Relaxed crystal structures

KAs4O6Br (P6/mmm), relaxed in vdW-DF-cx:
{"group": "P6/mmm", "cell": {"a": 5.275, "c": 8.9}, "sites": [["K", "1a", 0, 0, 0], ["As", "4h", "1/3", "2/3", 0.2961], ["O", "6i", 0.5, 0, 0.1844], ["Br", "1b", 0, 0, 0.5]]}

K3OBr (Pm-3m), relaxed in vdW-DF-cx:
{"group": "Pm-3m", "cell": {"a": 5.187}, "sites": [["O", "1a", 0, 0, 0], ["K", "3d", 0.5, 0, 0], ["Br", "1b", 0.5, 0.5, 0.5]]}

K4OBr2 (I4/mmm), relaxed in vdW-DF-cx:
{"group": "I4/mmm", "cell": {"a": 5.133, "c": 16.523}, "sites": [["O", "2a", 0, 0, 0], ["K", "4c", 0, 0.5, 0], ["K", "4e", 0, 0, 0.1543], ["Br", "4e", 0, 0, 0.3559]]}

K7O2Br3 (I4/mmm), relaxed in vdW-DF-cx:
{"group": "I4/mmm", "cell": {"a": 5.162, "c": 26.806}, "sites": [["K", "2a", 0, 0, 0], ["O", "4e", 0, 0, 0.0976], ["K", "8g", 0, 0.5, 0.0957], ["K", "4e", 0, 0, 0.1918], ["Br", "2b", 0, 0, 0.5], ["Br", "4e", 0, 0, 0.3164]]}

K3As (P63/mmc), relaxed in vdW-DF-cx:
{"group": "P6_3/mmc", "cell": {"a": 5.768, "c": 10.21}, "sites": [["As", "2c", "1/3", "2/3", 0.25], ["K", "2b", 0, 0, 0.25], ["K", "4f", "1/3", "2/3", 0.5801]]}

K6AsOBr (F-43m), relaxed in vdW-DF-cx:
{"group": "F-43m", "cell": {"a": 10.447}, "sites": [["O", "4a", 0, 0, 0], ["K", "24f", 0.2371, 0, 0], ["As", "4c", 0.25, 0.25, 0.25], ["Br", "4d", 0.75, 0.75, 0.75]]}

KBr (Fm-3m), relaxed in vdW-DF-cx:
{"group": "Fm-3m", "cell": {"a": 6.601}, "sites": [["K", "4a", 0, 0, 0], ["Br", "4b", 0.5, 0.5, 0.5]]}

K3OBr (P63/mmc), relaxed in vdW-DF-cx:
{"group": "P6_3/mmc", "cell": {"a": 7.13, "c": 6.655}, "sites": [["O", "2a", 0, 0, 0], ["K", "6h", 0.153, 0.306, 0.25], ["Br", "2d", "1/3", "2/3", 0.75]]}

K3OBr (C2/m), relaxed in vdW-DF-cx:
{"group": "C2/m", "cell": {"a": 12.44, "b": 7.123, "c": 6.746, "beta": 99.17}, "sites": [["K", "4i", 0.1537, 0, 0.3037], ["K", "8j", 0.0766, 0.229, 0.7792], ["O", "2a", 0, 0, 0], ["O", "2c", 0, 0, 0.5], ["Br", "4i", 0.3335, 0, 0.7645]]}

K4OBr2 (C2/m), relaxed in vdW-DF-cx:
{"group": "C2/m", "cell": {"a": 12.715, "b": 4.137, "c": 8.417, "beta": 113.79}, "sites": [["O", "2a", 0, 0, 0], ["K", "4i", 0.6414, 0, 0.0493], ["K", "4i", 0.0551, 0, 0.328], ["Br", "4i", 0.3369, 0, 0.3318]]}

K2O (Fm-3m), relaxed in vdW-DF-cx:
{"group": "Fm-3m", "cell": {"a": 6.364}, "sites": [["O", "4a", 0, 0, 0], ["K", "8c", 0.25, 0.25, 0.25]]}

K3OBr (C2/m), relaxed in r2SCAN:
{"group": "C2/m", "cell": {"a": 12.548, "b": 7.113, "c": 6.846, "beta": 101.32}, "sites": [["K", "4i", 0.1529, 0, 0.3146], ["K", "8j", 0.076, 0.2278, 0.786], ["O", "2a", 0, 0, 0], ["O", "2c", 0, 0, 0.5], ["Br", "4i", 0.3321, 0, 0.7726]]}
